Relaxed surfaces of MgVCuO4 (Cmcm)

Miller indices refer to the conventional cell with roughly a = 5.7 Å, b = 8.7 Å, c = 6.2 Å. A slab's termination, or an adsorbate's site, needn't be the most stable one. Unless it was free, the lattice is the bulk crystal's, which may come from another functional.

A (010) slab with CO added as an adsorbate (1 C, 4 Cu, 4 Mg, 17 O and 4 V atoms), relaxed in RPBE with the first 18 atoms held:
30
Lattice="5.8493 0 0 0 6.3924 0 0 0 23.4966" pbc="T T F"
Cu 0 4.794 5.912
O 0 0.223 5.961
O 0 2.973 5.961
V 0 1.598 6.943
O 1.52 1.598 7.996
O 4.329 1.598 7.996
Mg 2.925 0.029 8.502
Mg 2.925 3.167 8.502
O 1.511 4.794 8.462
O 4.338 4.794 8.462
V 0 4.794 9.397
Cu 0 1.598 9.582
O 0 3.408 10.426
O 0 6.181 10.426
O 2.925 0.212 10.57
O 2.925 2.985 10.57
Cu 2.925 4.794 11.414
V 2.925 1.598 11.599
O 1.409 1.598 12.509
Mg 0.005 3.221 12.483
Mg 0.005 6.368 12.483
O 4.432 1.598 12.559
O 1.388 4.795 12.972
O 4.435 4.794 12.997
V 2.909 4.795 14.031
O 2.89 3.378 14.951
O 2.891 6.212 14.952
Cu 3.61 1.598 15.473
C 4.983 1.605 16.672
O 5.795 1.611 17.485

A (010) slab (4 Cu, 4 Mg, 16 O and 4 V atoms), relaxed in RPBE with the first 18 atoms held:
28
Lattice="5.8493 0 0 0 6.3924 0 0 0 23.4966" pbc="T T F"
Cu 0 4.794 5.912
O 0 0.223 5.961
O 0 2.973 5.961
V 0 1.598 6.943
O 1.52 1.598 7.996
O 4.329 1.598 7.996
Mg 2.925 0.029 8.502
Mg 2.925 3.167 8.502
O 1.511 4.794 8.462
O 4.338 4.794 8.462
V 0 4.794 9.397
Cu 0 1.598 9.582
O 0 3.408 10.426
O 0 6.181 10.426
O 2.925 0.212 10.57
O 2.925 2.985 10.57
Cu 2.925 4.794 11.414
V 2.925 1.598 11.599
O 1.413 1.598 12.535
O 4.435 1.598 12.533
Mg 0.006 3.226 12.494
Mg 0.006 6.363 12.494
O 1.418 4.794 12.996
O 4.46 4.794 13
V 2.937 4.793 14.052
O 2.937 3.418 15.033
O 2.936 6.169 15.033
Cu 2.939 1.597 15.081
